Relaxed structures from a DFT study of these cases:
- a Ga dangling bond (backed by three N) with added F near the interface of SiO2 on the polar faces of GaN
- a Ga dangling bond (backed by three N) near the interface of SiO2 on the polar faces of GaN

They can include metastable forms and reference structures, such as a clean host or a free molecule. Learned potentials proposed many of the starting structures, and made any amorphous part.

A periodic cell (FGa79H6N75O73Si33, net moment 1 μB), relaxed in r2SCAN:
267
Lattice="11.4786 0 0 -0.4415 11.4701 0 0.483 -0.349 25.1699" pbc="T T T"
N 8.479 7.261 0.438
N 2.311 8.854 0.43
N 9.429 4.155 0.606
N 4.601 11.12 0.613
N 6.269 4.904 0.746
N 3.209 5.729 0.697
N 0.112 6.482 0.685
N 5.413 8.006 0.688
N 1.9 0.473 0.845
N 1.024 3.466 0.838
N 10.725 9.591 0.803
N 7.728 10.377 0.816
N 10.319 1.2 0.884
N 7.199 1.943 0.901
N 4.13 2.734 0.978
Ga 8.073 5.453 1.092
Ga 1.871 7.068 1.246
Ga 10.27 7.763 1.226
Ga 4.081 9.348 1.226
Ga 11.135 4.74 1.339
Ga 7.205 8.569 1.307
Ga 1.043 10.101 1.315
Ga 6.765 0.126 1.39
Ga 3.729 0.889 1.353
Ga 8.986 2.446 1.415
Ga 2.767 3.996 1.438
Ga 4.978 6.199 1.366
Ga 0.567 1.707 1.495
Ga 5.897 3.214 1.53
Ga 9.46 10.901 1.481
N 8.593 5.603 2.953
N 1.846 7.073 3.231
N 10.321 7.858 3.216
N 7.203 8.587 3.243
N 4.105 9.302 3.227
N 6.747 0.143 3.349
N 3.678 0.871 3.333
N 11.198 4.72 3.304
N 4.806 6.243 3.285
N 1.045 10.089 3.276
N 0.577 1.67 3.418
N 8.946 2.437 3.376
N 5.85 3.179 3.448
N 2.758 3.955 3.376
N 9.422 10.86 3.408
Ga 3.083 5.782 3.949
Ga 0.096 6.543 3.897
Ga 8.594 7.354 3.913
Ga 5.439 7.999 3.923
Ga 2.354 8.819 3.931
Ga 1.91 0.376 3.971
Ga 10.283 1.17 4.026
Ga 7.192 1.906 4.033
Ga 4.044 2.63 4.018
Ga 1.002 3.454 4.006
Ga 9.435 4.209 3.953
Ga 10.772 9.584 3.951
Ga 7.634 10.334 3.962
Ga 4.549 11.06 3.966
Ga 5.856 4.902 4.189
F 7.009 6.312 4.332
N 1.877 0.372 5.926
N 0.968 3.453 5.938
N 9.329 4.245 5.893
N 3.187 5.747 5.904
N 0.112 6.518 5.876
N 8.562 7.301 5.928
N 5.416 8.02 5.91
N 2.342 8.817 5.899
N 10.75 9.567 5.907
N 7.627 10.312 5.924
N 4.534 11.072 5.934
N 10.265 1.162 5.973
N 7.151 1.894 5.966
N 4.04 2.658 5.969
N 6.171 4.896 6.087
Ga 8.914 2.448 6.548
Ga 11.116 4.734 6.53
Ga 1.882 7.031 6.518
Ga 6.747 0.1 6.582
Ga 3.629 0.86 6.576
Ga 0.574 1.661 6.577
Ga 2.722 3.978 6.577
Ga 7.994 5.518 6.555
Ga 4.925 6.268 6.643
Ga 10.284 7.801 6.568
Ga 7.193 8.526 6.567
Ga 4.109 9.289 6.58
Ga 1.011 10.073 6.587
Ga 9.403 10.812 6.552
Ga 5.807 3.125 6.656
N 1.913 7.028 8.447
N 6.751 0.112 8.542
N 3.625 0.877 8.527
N 0.589 1.649 8.533
N 8.901 2.437 8.474
N 2.698 3.99 8.518
N 11.116 4.701 8.475
N 8.003 5.492 8.543
N 10.258 7.788 8.519
N 7.182 8.537 8.543
N 9.42 10.794 8.505
N 5.815 3.175 8.581
N 4.955 6.261 8.59
N 4.114 9.296 8.559
N 1.005 10.074 8.566
Ga 10.249 1.157 9.028
Ga 0.145 6.503 9.014
Ga 4.013 2.699 9.108
Ga 9.344 4.21 9.13
Ga 4.531 11.109 9.146
Ga 1.888 0.377 9.245
Ga 7.156 1.912 9.169
Ga 0.949 3.442 9.196
Ga 3.184 5.752 9.215
Ga 8.496 7.262 9.199
Ga 5.448 8.016 9.232
Ga 2.323 8.777 9.158
Ga 10.736 9.531 9.226
Ga 7.662 10.315 9.181
Ga 6.244 4.959 9.251
N 10.214 1.165 10.905
N 0.214 6.5 10.877
N 3.957 2.74 10.988
N 7.115 1.931 11.112
N 9.336 4.189 11.07
N 3.202 5.743 11.137
N 2.359 8.778 11.107
N 7.727 10.345 11.131
N 4.521 11.131 11.133
N 0.878 3.409 11.22
N 8.494 7.248 11.184
N 1.912 0.388 11.298
N 6.2 4.934 11.267
N 5.472 8.035 11.253
N 10.777 9.47 11.267
Ga 4.112 9.321 11.509
Ga 11.085 4.822 11.609
Ga 6.787 0.135 11.723
Ga 0.415 1.553 11.722
Ga 8.91 2.401 11.684
Ga 5.704 3.098 11.743
Ga 10.334 7.575 11.675
Ga 9.523 10.89 11.694
Ga 3.731 1.024 11.768
Ga 2.688 3.978 11.826
Ga 8 5.429 11.78
Ga 1.873 6.983 11.812
Ga 7.262 8.597 11.905
Ga 1.082 10.017 11.928
Ga 4.901 6.245 11.973
O 10.62 6.021 13.058
O 10.963 0.323 13.197
O 4.883 2.023 13.226
H 1.647 6.935 13.319
H 2.675 3.911 13.35
O 6.65 -0.177 13.466
O 8.944 1.988 13.451
O 8.176 5.278 13.571
O 7.41 8.921 13.699
O 1.478 9.777 13.672
O 4.805 6.348 13.799
Si 9.599 5.563 14.249
Si 9.829 0.922 14.269
Si 7.083 10.341 14.421
Si 4.969 2.417 14.825
O 8.51 11.107 14.757
O 6.066 3.633 14.873
O 3.18 8.078 14.892
Si 2.405 9.497 14.943
O 10.144 4.242 14.977
O 3.567 10.643 14.954
Si 3.937 6.666 15.125
O 3.52 2.907 15.345
O 2.818 5.485 15.337
O 9.624 6.827 15.262
O 10.588 1.672 15.484
O 0.988 3.495 15.693
O 6.115 10.23 15.732
O 5.45 1.197 15.759
Si 10.9 3.2 15.947
Si 2.5 4.016 15.94
O 7.369 5.853 16.026
Si 4.751 11.076 15.983
Si 6.785 4.322 16.158
O 1.562 9.565 16.307
Si 8.524 6.955 16.426
O 4.789 6.793 16.539
O 8.203 8.536 16.642
O 7.916 3.309 16.701
O 10.52 9.885 16.839
O 5.63 4.447 17.296
O 10.359 3.351 17.485
O 2.641 4.093 17.525
Si 0.509 9.597 17.502
Si 9.039 9.666 17.47
O 4.227 10.799 17.487
O 8.129 10.991 17.666
Si 5.277 5.939 17.852
O 9.124 6.477 17.851
Si 8.825 3.212 18.05
O 0.527 8.168 18.288
O 0.929 10.797 18.527
O 6.609 6.441 18.678
O 8.568 1.83 18.828
Si 2.759 4.863 18.921
O 4.073 5.82 18.917
Si 4.881 -0.176 19.015
Si 8.017 0.322 18.98
Si 8.144 5.984 19.049
O 9.392 9.209 18.991
O 6.427 0.269 19.128
O 8.363 4.376 19.091
O 1.467 5.8 19.184
O 4.005 1.168 19.271
Si 1.004 7.3 19.575
O 2.917 3.665 19.973
O 4.031 10.055 20.003
Si 1.207 -0.133 20.055
O 2.283 8.047 20.219
O 1.662 1.404 20.281
Si 3.14 2.103 20.286
Si 9.447 10.12 20.34
O 8.153 11.081 20.325
O 8.608 6.649 20.436
O 10.7 11.13 20.461
O 11.249 7.131 20.632
Si 2.876 9.375 20.931
O 1.679 10.457 21.052
Si 9.789 7.38 21.27
O 9.519 8.968 21.454
O 3.974 2.189 21.666
O 5.349 0.027 22.333
O 3.255 8.92 22.45
Si 4.845 1.471 22.801
O 9.666 6.778 22.794
O 11.064 4.608 23.444
O 5.71 8.965 23.429
O 9.824 2.215 23.506
O 4.928 4.458 23.504
O 2.331 5.038 23.527
O 1.134 7.652 23.498
O 6.066 2.227 23.565
O 8.371 4.382 23.611
O 6.989 6.58 23.635
O 1.148 1.192 23.719
O 7.785 -0.209 23.795
O 4.284 6.897 23.789
Si 2.307 8.7 23.768
O 8.294 8.69 23.754
Ga 5.606 10.706 23.788
O 9.921 10.665 23.797
Ga 6.614 3.991 23.947
Ga 0.764 5.896 23.89
Si 8.534 7.117 23.893
O 1.672 10.205 23.864
O 3.72 1.045 23.958
Si 9.825 3.745 23.96
Ga 10.88 0.899 24.076
Si 3.775 5.371 24.074
Si 5.737 7.554 24.086
Si 8.448 10.206 24.218
Si 2.334 0.282 24.255
H 7.634 1.559 25.045
H 1.524 3.055 24.985
H 11.157 9.374 24.958
H 4.686 2.403 25.132

A periodic cell (FGa79H6N75O73Si33, charge +4, net moment 1 μB), relaxed in HSE06:
267
Lattice="11.4786 0 0 -0.4415 11.4701 0 0.483 -0.349 25.1699" pbc="T T T"
N 2.27 8.857 0.426
N 4.462 11.064 0.359
Ga 6.702 0.173 0.519
N 8.442 7.185 0.52
N 5.402 8.037 0.623
N 9.381 4.197 0.722
N 3.212 5.746 0.708
N 0.1 6.5 0.678
N 1.862 0.468 0.818
N 7.196 1.989 0.843
N 1.004 3.481 0.834
N 6.232 4.897 0.759
N 10.676 9.565 0.809
N 7.71 10.364 0.778
N 10.305 1.177 0.875
N 4.093 2.716 0.951
Ga 4.046 9.346 1.129
Ga 3.694 0.866 1.224
Ga 1.856 7.067 1.219
Ga 10.235 7.732 1.227
Ga 11.133 4.766 1.325
Ga 8.002 5.435 1.262
Ga 4.978 6.234 1.336
Ga 7.184 8.563 1.261
Ga 1 10.1 1.274
Ga 0.554 1.716 1.449
Ga 9.01 2.439 1.378
Ga 2.751 4.009 1.411
Ga 9.426 10.892 1.445
Ga 5.839 3.211 1.491
N 6.313 0.02 2.79
N 1.883 7.03 3.222
N 10.242 7.78 3.237
N 4.053 9.288 3.184
N 3.63 0.904 3.284
N 11.172 4.749 3.299
N 8.049 5.485 3.268
N 4.971 6.293 3.295
N 7.186 8.541 3.259
N 1.028 10.075 3.258
N 0.567 1.702 3.388
N 9.033 2.486 3.382
N 2.773 3.981 3.357
N 9.459 10.847 3.394
N 5.84 3.223 3.451
N 7.114 0.269 3.612
Ga 1.841 0.393 3.942
Ga 7.308 2.245 3.933
Ga 9.436 4.312 3.948
Ga 3.205 5.778 3.937
Ga 0.12 6.535 3.895
Ga 8.516 7.238 3.93
Ga 5.407 8.068 3.923
Ga 2.292 8.764 3.909
Ga 10.784 9.523 3.938
Ga 10.321 1.162 4.019
Ga 4.043 2.675 3.995
Ga 1.001 3.49 3.981
Ga 6.289 5.073 3.971
Ga 4.124 10.955 4.045
Ga 7.872 10.108 4.079
N 1.907 0.379 5.902
F 7.207 1.94 5.905
N 4.062 2.69 5.944
N 0.981 3.462 5.915
N 9.373 4.262 5.9
N 6.3 5.029 5.92
N 3.226 5.769 5.889
N 0.126 6.538 5.867
N 8.509 7.267 5.895
N 5.428 8.075 5.895
N 2.343 8.834 5.874
N 10.748 9.563 5.893
N 4.53 11.094 5.904
N 10.298 1.149 5.96
N 7.669 10.29 5.966
Ga 1.898 7.044 6.524
Ga 3.627 0.91 6.616
Ga 0.639 1.671 6.595
Ga 9.228 2.541 6.648
Ga 2.701 4.022 6.58
Ga 11.179 4.773 6.553
Ga 8.057 5.516 6.632
Ga 4.955 6.32 6.602
Ga 10.276 7.797 6.562
Ga 7.196 8.477 6.633
Ga 4.073 9.264 6.622
Ga 1.014 10.081 6.604
Ga 9.459 10.813 6.619
Ga 5.627 3.447 6.682
Ga 6.25 11.309 6.676
N 1.927 7.049 8.438
N 6.754 0.132 8.523
N 3.639 0.901 8.529
N 0.608 1.667 8.529
N 8.919 2.449 8.474
N 5.832 3.233 8.522
N 2.712 4.008 8.503
N 11.135 4.711 8.476
N 4.987 6.276 8.546
N 10.259 7.8 8.499
N 9.441 10.806 8.528
N 8.027 5.508 8.568
N 7.192 8.553 8.562
N 4.126 9.32 8.555
N 1.016 10.094 8.564
Ga 0.157 6.524 9.035
Ga 10.287 1.156 9.078
Ga 4.017 2.723 9.129
Ga 7.158 1.948 9.157
Ga 0.966 3.459 9.238
Ga 9.375 4.243 9.185
Ga 3.205 5.776 9.214
Ga 2.328 8.794 9.188
Ga 7.696 10.323 9.232
Ga 4.516 11.127 9.201
Ga 1.899 0.391 9.293
Ga 6.266 5.009 9.309
Ga 8.521 7.283 9.25
Ga 5.453 8.029 9.267
Ga 10.76 9.529 9.27
N 10.233 1.187 10.923
N 0.219 6.521 10.884
N 3.985 2.762 10.984
N 7.121 1.957 11.076
N 9.354 4.209 11.091
N 3.224 5.768 11.12
N 2.377 8.806 11.114
N 7.745 10.372 11.144
N 4.533 11.153 11.143
N 0.889 3.428 11.232
N 8.508 7.274 11.197
N 5.479 8.059 11.249
N 1.934 0.415 11.31
N 6.217 4.956 11.277
N 10.791 9.485 11.281
Ga 4.123 9.343 11.557
Ga 6.806 0.165 11.748
Ga 8.921 2.42 11.698
Ga 11.104 4.85 11.653
Ga 10.35 7.585 11.734
Ga 9.544 10.912 11.737
Ga 3.756 1.06 11.818
Ga 0.429 1.568 11.778
Ga 5.718 3.121 11.779
Ga 2.708 4.006 11.831
Ga 8.02 5.458 11.819
Ga 1.89 7.003 11.817
Ga 7.268 8.619 11.935
Ga 4.906 6.269 12.004
Ga 1.099 10.039 11.969
O 10.611 6.067 13.066
O 10.984 0.368 13.195
O 4.893 2.054 13.225
H 1.653 6.943 13.325
O 8.931 1.976 13.438
H 2.722 3.924 13.353
O 6.643 -0.184 13.466
O 8.194 5.306 13.587
O 7.411 8.941 13.707
O 1.52 9.798 13.688
O 4.807 6.394 13.802
Si 9.833 0.944 14.284
Si 9.609 5.585 14.288
Si 7.087 10.358 14.441
O 8.529 11.112 14.72
Si 4.972 2.44 14.851
O 6.078 3.641 14.892
O 10.174 4.245 14.948
O 3.165 8.077 14.912
Si 2.415 9.505 14.989
O 3.588 10.634 14.994
Si 3.938 6.677 15.146
O 3.516 2.926 15.335
O 2.828 5.486 15.306
O 9.642 6.83 15.307
O 10.592 1.695 15.479
O 0.997 3.504 15.695
O 5.447 1.207 15.755
O 6.135 10.265 15.752
Si 2.501 4.036 15.946
Si 10.912 3.218 15.959
Si 4.763 11.093 16.019
O 7.405 5.832 16.056
Si 6.796 4.311 16.195
O 1.558 9.589 16.334
O 4.801 6.785 16.545
Si 8.541 6.942 16.479
O 7.914 3.285 16.732
O 8.217 8.52 16.692
O 10.527 9.865 16.892
O 5.634 4.449 17.315
O 10.359 3.365 17.483
O 2.638 4.15 17.523
Si 0.522 9.62 17.544
Si 9.052 9.64 17.528
O 4.256 10.843 17.529
O 8.144 10.963 17.723
Si 5.291 5.942 17.867
O 9.14 6.465 17.9
Si 8.836 3.199 18.072
O 0.598 8.218 18.369
O 0.917 10.839 18.555
O 6.623 6.431 18.698
O 8.611 1.815 18.856
Si 2.77 4.895 18.927
O 4.086 5.843 18.932
Si 8.045 0.317 19.023
O 9.416 9.188 19.049
Si 4.914 -0.157 19.059
O 8.368 4.354 19.118
Si 8.147 5.959 19.078
O 6.457 0.275 19.19
O 1.491 5.831 19.237
O 4.025 1.165 19.368
Si 1.028 7.319 19.639
O 2.918 3.682 19.961
O 4.063 10.044 20.029
Si 1.207 -0.107 20.08
O 1.65 1.431 20.32
Si 3.125 2.135 20.307
O 2.284 8.042 20.376
Si 9.461 10.1 20.387
O 8.182 11.08 20.378
O 8.606 6.607 20.484
O 10.728 11.088 20.549
O 11.254 7.142 20.677
Si 2.891 9.415 20.948
O 1.718 10.51 21.075
Si 9.785 7.36 21.285
O 9.478 8.939 21.512
O 3.917 2.286 21.724
O 5.39 0.165 22.168
O 3.303 9.089 22.542
Si 4.827 1.535 22.783
O 9.708 6.713 22.822
O 5.849 8.805 23.163
Ga 5.384 10.478 23.407
O 4.915 4.497 23.501
O 1.162 7.633 23.459
O 6.026 2.269 23.623
O 11.097 4.526 23.564
O 2.311 5.016 23.575
O 1.101 1.208 23.73
O 9.684 2.217 23.697
O 8.393 4.487 23.697
O 6.963 6.461 23.657
O 9.839 10.672 23.731
O 4.245 6.922 23.795
O 8.314 8.519 23.837
Si 2.268 8.724 23.764
O 7.193 11.046 23.831
O 3.709 0.952 23.907
Ga 6.601 4.067 23.926
Ga 0.752 5.899 23.854
Si 8.54 6.917 23.913
O 1.536 10.183 23.897
Ga 10.836 0.889 24.03
Si 5.743 7.497 24.005
Si 9.8 3.77 24.061
Si 3.755 5.388 24.067
Si 8.448 10.054 24.148
Si 2.284 0.266 24.211
H 7.719 1.88 25.012
H 1.5 3.095 24.979
H 11.131 9.32 24.96
H 4.694 2.422 25.107

A periodic cell (FGa79H6N75O73Si33, charge +4, net moment 1 μB), relaxed in HSE06:
267
Lattice="11.4786 0 0 -0.4415 11.4701 0 0.483 -0.349 25.1699" pbc="T T T"
N 2.291 8.863 0.433
N 8.453 7.169 0.509
N 4.501 11.089 0.464
Ga 6.744 0.149 0.552
N 5.408 8.04 0.629
N 9.375 4.181 0.73
N 3.211 5.752 0.706
N 0.108 6.493 0.685
N 1.864 0.472 0.821
N 0.995 3.479 0.834
N 6.23 4.905 0.753
N 10.698 9.554 0.805
N 7.747 10.331 0.76
N 10.298 1.172 0.874
N 7.177 1.979 0.876
N 4.077 2.73 0.95
Ga 1.861 7.076 1.225
Ga 10.244 7.726 1.226
Ga 4.062 9.357 1.163
Ga 3.688 0.884 1.259
Ga 11.126 4.761 1.329
Ga 8.001 5.425 1.262
Ga 4.974 6.24 1.339
Ga 7.201 8.536 1.257
Ga 1.017 10.101 1.278
Ga 8.995 2.424 1.389
Ga 2.736 4.021 1.413
Ga 9.45 10.879 1.44
Ga 0.548 1.714 1.453
Ga 5.818 3.229 1.492
N 6.589 11.141 3.02
N 1.886 7.051 3.227
N 10.251 7.77 3.237
N 4.084 9.342 3.205
N 3.583 0.942 3.292
N 11.151 4.74 3.302
N 8.044 5.452 3.267
N 4.956 6.32 3.294
N 7.216 8.453 3.251
N 1.044 10.08 3.259
N 0.535 1.703 3.391
N 8.972 2.438 3.396
N 5.789 3.293 3.446
N 2.742 4.004 3.357
N 9.494 10.822 3.387
N 6.419 0.488 3.591
Ga 1.827 0.402 3.946
Ga 7.231 2.282 3.933
Ga 3.196 5.793 3.94
Ga 0.127 6.528 3.894
Ga 8.541 7.184 3.934
Ga 5.41 8.087 3.924
Ga 2.325 8.788 3.914
Ga 10.819 9.506 3.94
Ga 10.296 1.145 4.023
Ga 4.01 2.705 3.998
Ga 0.982 3.488 3.984
Ga 9.42 4.275 3.951
Ga 6.271 5.107 3.974
Ga 7.956 9.997 4.045
Ga 4.165 11.041 4.043
N 1.893 0.383 5.907
F 7.184 1.955 5.904
N 4.049 2.7 5.948
N 0.971 3.463 5.918
N 9.363 4.256 5.902
N 6.292 5.04 5.924
N 3.22 5.774 5.892
N 0.122 6.535 5.867
N 8.509 7.264 5.897
N 5.423 8.083 5.895
N 2.337 8.836 5.879
N 10.744 9.559 5.893
N 7.655 10.302 5.907
N 4.505 11.1 5.932
N 10.286 1.147 5.962
Ga 1.891 7.048 6.526
Ga 3.611 0.919 6.623
Ga 0.626 1.673 6.598
Ga 9.212 2.537 6.648
Ga 2.689 4.029 6.583
Ga 11.169 4.772 6.554
Ga 8.049 5.515 6.636
Ga 4.947 6.329 6.605
Ga 10.275 7.794 6.564
Ga 7.191 8.482 6.621
Ga 4.063 9.273 6.622
Ga 1.009 10.084 6.607
Ga 9.447 10.811 6.606
Ga 5.613 3.457 6.684
Ga 6.24 11.311 6.662
N 1.92 7.052 8.44
N 6.752 0.132 8.511
N 3.628 0.907 8.536
N 0.598 1.669 8.531
N 8.909 2.449 8.475
N 5.823 3.237 8.523
N 2.702 4.013 8.507
N 11.126 4.713 8.477
N 4.98 6.28 8.548
N 10.254 7.801 8.5
N 9.43 10.805 8.517
N 8.02 5.509 8.57
N 7.188 8.558 8.55
N 4.119 9.322 8.558
N 1.009 10.097 8.566
Ga 0.151 6.524 9.036
Ga 10.277 1.155 9.074
Ga 4.008 2.728 9.132
Ga 7.148 1.949 9.153
Ga 0.956 3.461 9.24
Ga 9.367 4.243 9.185
Ga 3.198 5.78 9.217
Ga 8.514 7.286 9.246
Ga 2.321 8.796 9.189
Ga 7.688 10.325 9.227
Ga 4.51 11.131 9.194
Ga 1.89 0.394 9.296
Ga 6.258 5.012 9.31
Ga 5.448 8.033 9.263
Ga 10.752 9.531 9.267
N 10.225 1.186 10.92
N 0.213 6.523 10.885
N 3.978 2.766 10.986
N 7.113 1.957 11.073
N 9.347 4.209 11.091
N 3.217 5.77 11.122
N 2.371 8.808 11.115
N 7.737 10.373 11.139
N 4.527 11.156 11.138
N 0.881 3.429 11.233
N 8.501 7.276 11.194
N 5.474 8.062 11.247
N 1.926 0.417 11.311
N 6.211 4.958 11.278
N 10.784 9.487 11.279
Ga 4.118 9.346 11.552
Ga 6.798 0.166 11.745
Ga 8.913 2.419 11.695
Ga 11.097 4.851 11.653
Ga 10.343 7.587 11.731
Ga 9.536 10.913 11.735
Ga 3.749 1.062 11.815
Ga 0.42 1.569 11.777
Ga 5.712 3.122 11.778
Ga 2.7 4.008 11.833
Ga 8.013 5.46 11.817
Ga 1.883 7.005 11.82
Ga 7.262 8.62 11.932
Ga 4.9 6.272 12.004
Ga 1.092 10.041 11.969
O 10.604 6.069 13.065
O 10.977 0.37 13.192
O 4.889 2.053 13.224
H 1.646 6.946 13.327
O 8.923 1.977 13.436
H 2.711 3.928 13.355
O 6.638 -0.184 13.463
O 8.188 5.307 13.586
O 7.408 8.943 13.704
O 1.513 9.8 13.687
O 4.801 6.396 13.802
Si 9.826 0.946 14.282
Si 9.603 5.587 14.286
Si 7.082 10.359 14.438
O 8.522 11.115 14.72
Si 4.968 2.439 14.85
O 6.073 3.641 14.89
O 10.169 4.247 14.948
O 3.157 8.077 14.912
Si 2.41 9.506 14.986
O 3.585 10.634 14.992
Si 3.933 6.678 15.147
O 3.511 2.924 15.333
O 2.825 5.486 15.311
O 9.636 6.832 15.305
O 10.587 1.697 15.476
O 0.992 3.506 15.697
O 6.131 10.265 15.75
O 5.443 1.207 15.754
Si 2.498 4.034 15.947
Si 10.907 3.219 15.957
Si 4.759 11.094 16.017
O 7.4 5.832 16.054
Si 6.792 4.312 16.193
O 1.555 9.594 16.333
O 4.796 6.788 16.545
Si 8.536 6.943 16.477
O 7.909 3.285 16.731
O 8.212 8.521 16.69
O 10.523 9.867 16.887
O 5.63 4.45 17.313
O 10.354 3.366 17.482
O 2.639 4.14 17.525
Si 0.518 9.621 17.541
Si 9.049 9.641 17.524
O 4.251 10.845 17.528
O 8.142 10.964 17.721
Si 5.286 5.943 17.866
O 9.136 6.465 17.897
Si 8.831 3.199 18.07
O 0.594 8.216 18.361
O 0.914 10.838 18.555
O 6.619 6.432 18.696
O 8.607 1.816 18.856
Si 2.768 4.891 18.927
O 4.083 5.84 18.931
Si 8.043 0.317 19.022
O 9.415 9.19 19.045
Si 4.911 -0.156 19.058
O 8.363 4.354 19.117
Si 8.143 5.959 19.075
O 6.454 0.273 19.189
O 1.488 5.828 19.229
O 4.025 1.167 19.372
Si 1.027 7.317 19.629
O 2.916 3.682 19.966
O 4.062 10.047 20.03
Si 1.206 -0.108 20.08
O 1.65 1.429 20.323
Si 3.124 2.134 20.311
O 2.284 8.04 20.364
Si 9.461 10.1 20.383
O 8.179 11.077 20.377
O 8.602 6.609 20.48
O 10.725 11.09 20.547
O 11.254 7.141 20.668
Si 2.888 9.411 20.945
O 1.714 10.504 21.074
Si 9.786 7.358 21.278
O 9.479 8.937 21.507
O 3.913 2.283 21.731
O 5.411 0.18 22.163
O 3.304 9.079 22.533
Si 4.833 1.542 22.788
O 9.713 6.703 22.81
O 5.845 8.816 23.184
Ga 5.441 10.502 23.389
O 4.913 4.497 23.497
O 1.17 7.633 23.476
O 6.034 2.276 23.625
O 11.1 4.522 23.582
O 2.314 5.015 23.57
O 1.109 1.206 23.734
O 9.685 2.215 23.695
O 8.401 4.501 23.704
O 6.957 6.462 23.655
O 9.858 10.667 23.716
O 4.247 6.925 23.796
O 8.322 8.504 23.82
Si 2.284 8.722 23.767
O 7.22 11.047 23.85
O 3.727 0.936 23.91
Ga 6.602 4.079 23.926
Ga 0.757 5.897 23.862
Si 8.544 6.896 23.902
O 1.552 10.181 23.9
Ga 10.841 0.889 24.029
Si 5.742 7.5 24.017
Si 9.801 3.765 24.068
Si 3.756 5.39 24.067
Si 8.475 10.035 24.138
Si 2.294 0.265 24.216
H 7.677 1.862 25.042
H 1.491 3.091 24.98
H 11.159 9.305 24.956
H 4.671 2.429 25.105
